Relaxed surfaces of TmRhSb (Pnma)

Miller indices refer to the conventional cell with roughly a = 7.0 Å, b = 4.4 Å, c = 7.7 Å. A slab's termination, or an adsorbate's site, needn't be the most stable one. Unless it was free, the lattice is the bulk crystal's, which may come from another functional.

A (210) slab (12 Rh, 12 Sb and 12 Tm atoms), relaxed in RPBE:
36
Lattice="7.8741 0 0 0 11.5926 0 0 0 22.9279" pbc="T T F"
Sb 0.463 5.676 8.099
Sb 3.475 11.473 8.099
Rh 0.897 0.39 8.245
Rh 3.04 6.186 8.245
Tm 2.274 3.039 8.264
Tm 1.663 8.835 8.264
Sb 7.047 2.327 8.772
Sb 4.764 8.124 8.772
Tm 5.422 5.013 9.305
Tm 6.39 10.81 9.305
Rh 4.542 1.872 9.572
Rh 7.269 7.669 9.572
Rh 0.679 3.927 10.459
Rh 3.258 9.723 10.459
Tm 1.52 0.842 10.848
Tm 2.417 6.638 10.848
Sb 3.258 3.511 11.233
Sb 0.679 9.307 11.233
Sb 4.616 0.085 11.695
Sb 7.195 5.881 11.695
Tm 6.354 2.754 12.08
Tm 5.457 8.55 12.08
Rh 4.617 5.465 12.469
Rh 7.195 11.262 12.469
Rh 3.332 1.724 13.356
Rh 0.605 7.52 13.356
Tm 1.485 4.379 13.623
Tm 2.452 10.175 13.623
Sb 0.827 1.269 14.156
Sb 3.11 7.065 14.156
Tm 5.6 0.557 14.664
Rh 6.977 3.206 14.683
Tm 6.211 6.354 14.664
Rh 4.834 9.003 14.683
Sb 4.4 3.716 14.828
Sb 7.412 9.512 14.828

A (210) slab with H added as an adsorbate (1 H, 12 Rh, 12 Sb and 12 Tm atoms), relaxed in RPBE with the first 20 atoms held:
37
Lattice="7.8741 0 0 0 11.5926 0 0 0 22.9279" pbc="T T F"
Sb 0.463 5.676 6.849
Sb 3.475 11.473 6.849
Rh 0.897 0.39 6.995
Tm 2.274 3.039 7.014
Rh 3.04 6.186 6.995
Tm 1.663 8.835 7.014
Sb 7.047 2.327 7.522
Sb 4.764 8.124 7.522
Tm 5.422 5.013 8.055
Tm 6.39 10.81 8.055
Rh 4.542 1.872 8.322
Rh 7.269 7.669 8.322
Rh 0.679 3.927 9.209
Rh 3.258 9.723 9.209
Tm 1.52 0.842 9.598
Tm 2.417 6.638 9.598
Sb 3.258 3.511 9.983
Sb 0.679 9.307 9.983
Sb 4.616 0.085 10.445
Sb 7.195 5.881 10.445
Tm 6.352 2.747 10.835
Tm 5.467 8.559 10.856
Rh 4.644 5.439 11.219
Rh 7.178 11.24 11.235
Rh 3.295 1.752 12.083
Rh 0.724 7.443 12.074
Tm 1.492 4.382 12.383
Tm 2.423 10.207 12.417
Sb 0.783 1.279 12.916
Sb 3.23 7.099 12.917
Tm 5.513 0.497 13.431
Rh 6.955 3.234 13.431
Tm 6.276 6.356 13.407
Rh 4.855 9.149 13.518
Sb 7.455 9.426 13.525
Sb 4.386 3.726 13.582
H 3.895 10.486 14.111

A (210) slab with CH3 added as an adsorbate (1 C, 3 H, 12 Rh, 12 Sb and 12 Tm atoms), relaxed in RPBE with the first 20 atoms held:
40
Lattice="7.8741 0 0 0 11.5926 0 0 0 22.9279" pbc="T T F"
Sb 0.463 5.676 6.849
Sb 3.475 11.473 6.849
Rh 0.897 0.39 6.995
Tm 2.274 3.039 7.014
Rh 3.04 6.186 6.995
Tm 1.663 8.835 7.014
Sb 7.047 2.327 7.522
Sb 4.764 8.124 7.522
Tm 5.422 5.013 8.055
Tm 6.39 10.81 8.055
Rh 4.542 1.872 8.322
Rh 7.269 7.669 8.322
Rh 0.679 3.927 9.209
Rh 3.258 9.723 9.209
Tm 1.52 0.842 9.598
Tm 2.417 6.638 9.598
Sb 3.258 3.511 9.983
Sb 0.679 9.307 9.983
Sb 4.616 0.085 10.445
Sb 7.195 5.881 10.445
Tm 6.342 2.749 10.835
Tm 5.448 8.56 10.842
Rh 4.648 5.44 11.214
Rh 7.178 11.227 11.229
Rh 3.287 1.742 12.07
Rh 0.717 7.453 12.074
Tm 1.481 4.381 12.386
Tm 2.423 10.213 12.462
Sb 0.761 1.292 12.883
Sb 3.222 7.093 12.902
Tm 5.478 0.475 13.449
Rh 6.937 3.238 13.431
Tm 6.248 6.355 13.398
Sb 7.389 9.42 13.471
Sb 4.369 3.713 13.581
Rh 4.787 9.176 13.574
H 2.501 10.76 14.828
C 3.603 10.573 14.881
H 3.952 11.566 15.264
H 3.716 9.898 15.747
